Relaxed structures: I4/mcm Fe2B(101) on Fm-3m Fe3Al(100)

4 cells of Fe2B(101) on 4 of Fe3Al(100), with [1-1-1] along [011]; the film is strained by +1.1% and −2.4% in the plane and +0.7% along its normal. The learned potential PET-MAD placed the film on the substrate, for up to three pairs of terminations. DFT then relaxed up to 6 Å on each side of the interface, with the rest of the substrate held and the rest of the film rigid, and the same atoms of each slab alone.

The interface (16 Al, 28 B and 104 Fe atoms), relaxed in r2SCAN+rVV10:
148
Lattice="4.0691 0 0 0 16.2765 0 0 0 35.84" pbc="T T F"
Fe 0 0 6.915
Al 2.035 2.035 6.915
Fe 0 4.069 6.915
Al 2.035 6.104 6.915
Fe 0 8.138 6.915
Al 2.035 10.173 6.915
Fe 0 12.207 6.915
Al 2.035 14.242 6.915
Fe 2.035 0 8.353
Fe 0 2.035 8.353
Fe 2.035 4.069 8.353
Fe 0 6.104 8.353
Fe 2.035 8.138 8.353
Fe 0 10.173 8.353
Fe 2.035 12.207 8.353
Fe 0 14.242 8.353
Al 0 0 9.792
Fe 2.035 2.035 9.792
Al 0 4.069 9.792
Fe 2.035 6.104 9.792
Al 0 8.138 9.792
Fe 2.035 10.173 9.792
Al 0 12.207 9.792
Fe 2.035 14.242 9.792
Fe 2.035 0 11.23
Fe 0 2.035 11.23
Fe 2.035 4.069 11.23
Fe 0 6.104 11.23
Fe 2.035 8.138 11.23
Fe 0 10.173 11.23
Fe 2.035 12.207 11.23
Fe 0 14.242 11.23
Fe 0.19 0.007 12.659
Al 2.13 2.064 12.722
Fe 0.069 4.068 12.69
Al 1.978 6.102 12.714
Fe 3.981 8.115 12.674
Al 1.891 10.178 12.676
Fe 3.931 12.193 12.66
Al 2.104 14.263 12.724
Fe 3.822 10.13 14.067
Fe 1.701 12.249 14.147
Fe 2.515 0.041 14.167
Fe 0.186 2.033 14.204
Fe 2.218 4.126 14.205
Fe 3.96 6.095 14.218
Fe 1.842 8.134 14.154
Fe 0.13 14.235 14.247
Fe 1.655 10.149 15.451
Al 0.709 0.065 15.606
Fe 1.894 6.192 15.646
Al 3.578 12.085 15.565
Fe 2.243 14.256 15.605
Fe 2.349 2.127 15.654
Al 0.265 4.074 15.671
Al 3.795 8.2 15.663
Fe 1.378 12.048 16.937
Fe 2.939 0.058 16.951
Fe 2.369 4.187 17.003
Fe 1.732 8.232 17.012
Fe 0.293 14.181 16.999
Fe 0.419 2.068 17.322
Fe 3.835 6.169 17.295
Fe 3.164 10.247 17.39
Fe 0.63 4.239 18.511
Fe 3.91 8.307 18.52
Fe 2.97 12.568 18.461
Fe 1.465 0.134 18.602
B 0.891 12.956 18.841
B 3.558 0.735 18.854
Fe 2.626 2.587 18.884
B 2.732 4.765 18.931
Fe 1.807 6.642 18.876
B 1.901 8.856 18.935
Fe 0.904 10.749 18.922
Fe 3.667 14.931 19.11
Fe 0.615 2.1 20.137
Fe 3.814 6.181 20.13
Fe 2.901 10.281 20.14
Fe 1.704 14.327 20.178
B 1.802 12.163 20.318
B 3.671 3.993 20.352
B 2.801 8.068 20.358
B 0.656 16.189 20.524
Fe 2.673 0.491 20.736
Fe 1.661 4.509 20.717
Fe 0.776 8.598 20.723
Fe 3.828 12.678 20.7
Fe 1.802 6.686 21.742
Fe 0.823 10.775 21.744
Fe 2.754 2.635 21.757
Fe 3.763 14.831 21.791
B 0.737 3.144 22.085
B 3.843 7.22 22.067
B 2.859 11.29 22.082
B 1.733 15.376 22.07
Fe 0.712 1.004 22.336
Fe 3.79 5.046 22.299
Fe 2.82 9.118 22.297
Fe 1.788 13.178 22.304
Fe 2.78 0.436 23.426
Fe 1.773 4.509 23.419
Fe 0.783 8.577 23.416
Fe 3.83 12.647 23.422
B 1.78 2.331 23.674
B 0.762 6.4 23.674
B 3.814 10.469 23.674
B 2.797 14.538 23.674
Fe 3.818 2.868 23.945
Fe 2.801 6.937 23.945
Fe 1.783 11.006 23.945
Fe 0.766 15.075 23.945
Fe 0.781 0.962 25.039
Fe 3.833 5.031 25.039
Fe 2.816 9.1 25.039
Fe 1.798 13.169 25.039
B 2.82 1.499 25.31
B 1.802 5.568 25.31
B 0.785 9.637 25.31
B 3.837 13.706 25.31
Fe 1.808 3.395 25.582
Fe 0.791 7.464 25.582
Fe 3.843 11.533 25.582
Fe 2.825 15.602 25.582
Fe 3.853 2.839 26.675
Fe 2.836 6.909 26.675
Fe 1.819 10.978 26.675
Fe 0.802 15.047 26.675
B 3.859 0.667 26.947
B 2.842 4.736 26.947
B 1.825 8.805 26.947
B 0.808 12.874 26.947
Fe 1.829 1.204 27.218
Fe 0.811 5.273 27.218
Fe 3.863 9.342 27.218
Fe 2.846 13.411 27.218
Fe 1.844 3.367 28.312
Fe 0.826 7.436 28.312
Fe 3.878 11.505 28.312
Fe 2.861 15.574 28.312
B 3.882 3.904 28.584
B 2.865 7.973 28.584
B 1.847 12.042 28.584
B 0.83 16.111 28.584
Fe 3.888 1.731 28.855
Fe 2.871 5.801 28.855
Fe 1.853 9.87 28.855
Fe 0.836 13.939 28.855

The strained slab of I4/mcm Fe2B(101) alone (28 B and 56 Fe atoms), relaxed in r2SCAN+rVV10:
84
Lattice="4.0691 0 0 0 16.2765 0 0 0 24" pbc="T T F"
Fe 1.609 0.466 6.886
Fe 0.592 4.535 6.886
Fe 3.644 8.604 6.886
Fe 2.627 12.673 6.886
B 3.648 0.966 7.261
Fe 2.607 2.928 7.307
B 2.631 5.035 7.261
Fe 1.59 6.997 7.307
B 1.614 9.104 7.261
Fe 0.573 11.066 7.307
B 0.597 13.173 7.261
Fe 3.625 15.135 7.307
Fe 0.576 2.387 8.433
Fe 3.628 6.456 8.433
Fe 2.611 10.525 8.433
Fe 1.594 14.595 8.433
B 0.514 0.19 8.731
B 3.566 4.259 8.731
B 2.549 8.329 8.731
B 1.532 12.398 8.731
Fe 2.556 0.724 9.049
Fe 1.538 4.793 9.049
Fe 0.521 8.862 9.049
Fe 3.573 12.931 9.049
Fe 2.611 2.876 10.09
Fe 1.593 6.945 10.09
Fe 0.576 11.014 10.09
Fe 3.628 15.083 10.09
B 0.583 3.408 10.392
B 3.634 7.477 10.392
B 2.617 11.546 10.392
B 1.6 15.615 10.392
Fe 0.572 1.246 10.633
Fe 3.624 5.315 10.633
Fe 2.607 9.384 10.633
Fe 1.589 13.453 10.633
Fe 2.625 0.688 11.746
Fe 1.608 4.757 11.746
Fe 0.591 8.826 11.746
Fe 3.643 12.896 11.746
B 1.606 2.585 12
B 0.589 6.654 12
B 3.64 10.723 12
B 2.623 14.792 12
Fe 3.644 3.122 12.272
Fe 2.627 7.191 12.272
Fe 1.61 11.26 12.272
Fe 0.592 15.329 12.272
Fe 0.608 1.216 13.365
Fe 3.659 5.285 13.365
Fe 2.642 9.354 13.365
Fe 1.625 13.423 13.365
B 2.646 1.753 13.637
B 1.629 5.822 13.637
B 0.611 9.891 13.637
B 3.663 13.96 13.637
Fe 1.635 3.649 13.908
Fe 0.617 7.718 13.908
Fe 3.669 11.787 13.908
Fe 2.652 15.857 13.908
Fe 3.68 3.094 15.002
Fe 2.663 7.163 15.002
Fe 1.645 11.232 15.002
Fe 0.628 15.301 15.002
B 3.686 0.921 15.273
B 2.668 4.99 15.273
B 1.651 9.059 15.273
B 0.634 13.128 15.273
Fe 1.655 1.458 15.545
Fe 0.638 5.527 15.545
Fe 3.69 9.596 15.545
Fe 2.672 13.665 15.545
Fe 1.67 3.621 16.638
Fe 0.653 7.69 16.638
Fe 3.705 11.759 16.638
Fe 2.687 15.828 16.638
B 0.656 0.089 16.91
B 3.708 4.158 16.91
B 2.691 8.227 16.91
B 1.674 12.296 16.91
Fe 3.714 1.986 17.181
Fe 2.697 6.055 17.181
Fe 1.68 10.124 17.181
Fe 0.662 14.193 17.181
